Relaxed structures: AlAs0.1875P0.1875Sb0.625/In0.3125Al0.6875As on InP(110)

Each layer is strained to the substrate's lattice, and an alloy is one quasirandom cell.

Bulk AlAs0.1875P0.1875Sb0.625, strained in its (110) plane (16 Al, 3 As, 3 P and 10 Sb atoms), relaxed in r2SCAN+rVV10:
32
Lattice="8.3226 0 0 0 11.77 0 0 0 8.4346" pbc="T T T"
Al 0.124 0.084 1.01
P 1.977 4.396 1.043
Sb 6.296 4.412 1.046
Al 3.987 5.701 1.047
P 1.975 10.312 1.045
Sb 6.298 10.322 1.047
Al 0.127 5.929 1.053
Al 3.989 11.6 1.05
Al 1.954 3.013 3.011
Al 1.952 8.912 3.009
As 0.063 1.452 3.115
Sb 4.112 1.475 3.104
Al 6.375 2.849 3.133
As 0.064 7.345 3.108
Sb 4.112 7.359 3.104
Al 6.377 8.747 3.131
Al 0.05 0.244 5.325
Sb 2.007 4.379 5.278
Sb 6.332 4.397 5.283
Al 4.141 5.867 5.277
Al 0.047 6.094 5.271
Sb 2.006 10.29 5.277
Sb 6.335 10.308 5.28
Al 4.143 11.765 5.273
P 0.067 1.464 7.438
Sb 4.119 1.479 7.437
Al 6.422 2.812 7.416
As 0.064 7.343 7.434
Sb 4.111 7.358 7.437
Al 6.37 8.735 7.413
Al 1.919 2.974 7.528
Al 1.959 8.902 7.531

A superlattice of the two layers (54 Al, 38 As, 10 In, 6 P and 20 Sb atoms), relaxed in r2SCAN:
128
Lattice="8.3226 0 0 0 11.77 0 0 0 33.095" pbc="T T T"
Al 4.018 11.678 0.947
Sb 6.256 4.473 0.994
Al 4.015 5.885 0.977
Al 0.116 5.981 1.035
P 2.034 10.305 0.993
Sb 6.266 10.279 0.978
Al 0.118 0.014 1.109
P 2.038 4.547 1.107
Sb 4.114 1.515 3.036
Al 1.971 3.074 2.998
Al 1.972 8.96 2.99
As 0.068 1.498 3.125
Al 6.37 2.899 3.085
As 0.063 7.401 3.09
Sb 4.125 7.424 3.108
Al 6.375 8.8 3.129
Al 4.136 0.044 5.22
Sb 6.336 4.435 5.249
Al 4.139 5.892 5.248
Al 0.043 6.141 5.245
Al 0.048 0.314 5.332
Sb 1.999 4.418 5.273
Sb 1.994 10.346 5.252
Sb 6.338 10.375 5.266
P 0.065 1.525 7.431
Sb 4.121 1.528 7.39
Al 6.42 2.869 7.397
As 0.059 7.389 7.408
Sb 4.115 7.399 7.403
Al 6.369 8.786 7.396
Al 1.923 3.023 7.52
Al 1.961 8.941 7.495
Al 0.12 0.126 9.408
P 1.975 10.361 9.434
Al 3.988 11.649 9.438
P 1.979 4.45 9.459
Sb 6.288 4.457 9.474
Al 3.985 5.761 9.463
Al 0.12 5.977 9.465
Sb 6.294 10.364 9.478
Al 1.956 3.063 11.419
Al 1.951 8.985 11.408
As 0.067 1.496 11.495
Sb 4.101 1.5 11.511
As 0.07 7.409 11.51
Sb 4.102 7.425 11.519
Al 6.367 2.872 11.553
Al 6.376 8.793 11.572
Al 4.148 0.008 13.679
Al 0.022 0.298 13.688
Sb 2 4.449 13.671
Sb 6.328 4.466 13.673
Al 4.147 5.917 13.676
Al 0.024 6.153 13.664
Sb 1.986 10.321 13.7
Sb 6.339 10.333 13.747
P 8.315 1.6 15.712
Sb 4.177 1.594 15.764
Al 1.927 2.983 15.879
Al 6.404 3.01 15.882
Sb 4.172 7.34 15.879
As 8.315 7.316 15.873
Al 1.964 8.787 15.874
Al 6.362 8.817 15.937
In 8.307 0.069 17.793
As 2.04 10.229 17.828
As 2.046 4.394 17.911
As 6.283 4.363 17.938
Al 8.307 5.827 17.905
Al 4.182 5.709 17.953
As 6.299 10.15 17.978
In 4.19 11.698 17.963
As 0.005 1.614 19.916
Al 2.089 2.96 19.936
As 4.27 7.189 19.927
As 8.224 7.225 19.943
In 2.093 8.69 19.941
Al 6.24 8.69 19.949
Al 6.24 2.95 19.98
As 4.163 1.532 20.063
As 2.089 4.513 21.85
In 8.293 11.677 21.924
As 6.241 4.408 21.987
Al 4.192 5.837 21.975
Al 8.299 5.826 21.966
As 6.134 10.137 21.951
Al 4.196 11.718 21.976
As 2.191 10.253 22.058
As 4.279 1.45 23.914
As 8.218 1.527 23.974
In 2.103 2.948 23.963
Al 6.231 2.95 23.976
As 0.005 7.292 23.977
As 4.158 7.271 23.999
Al 2.097 8.706 23.98
Al 6.227 8.686 23.969
As 2.076 10.164 25.947
As 6.232 4.381 25.996
Al 4.186 5.815 26.014
Al 8.293 5.827 26.014
As 6.245 10.061 26.012
In 4.193 11.705 26.047
In 8.289 11.716 26.047
As 2.086 4.479 26.109
As 4.279 7.191 28.047
Al 6.227 8.693 28.037
As 4.166 1.542 28.147
As 8.316 1.617 28.087
Al 2.091 2.966 28.067
Al 6.229 2.978 28.052
As 8.204 7.211 28.067
In 2.091 8.662 28.088
As 2.082 4.499 29.995
As 6.132 10.169 30.008
As 6.237 4.375 30.101
Al 4.177 5.828 30.086
Al 8.303 5.821 30.099
Al 4.177 11.735 30.066
In 8.295 11.71 30.124
As 2.182 10.285 30.156
Al 6.23 2.826 32.043
Al 6.226 8.671 31.987
As 4.208 1.383 32.076
In 2.092 2.993 32.138
As 4.098 7.334 32.065
As 0.047 7.365 32.059
Al 2.079 8.846 32.138
As 8.272 1.476 32.249
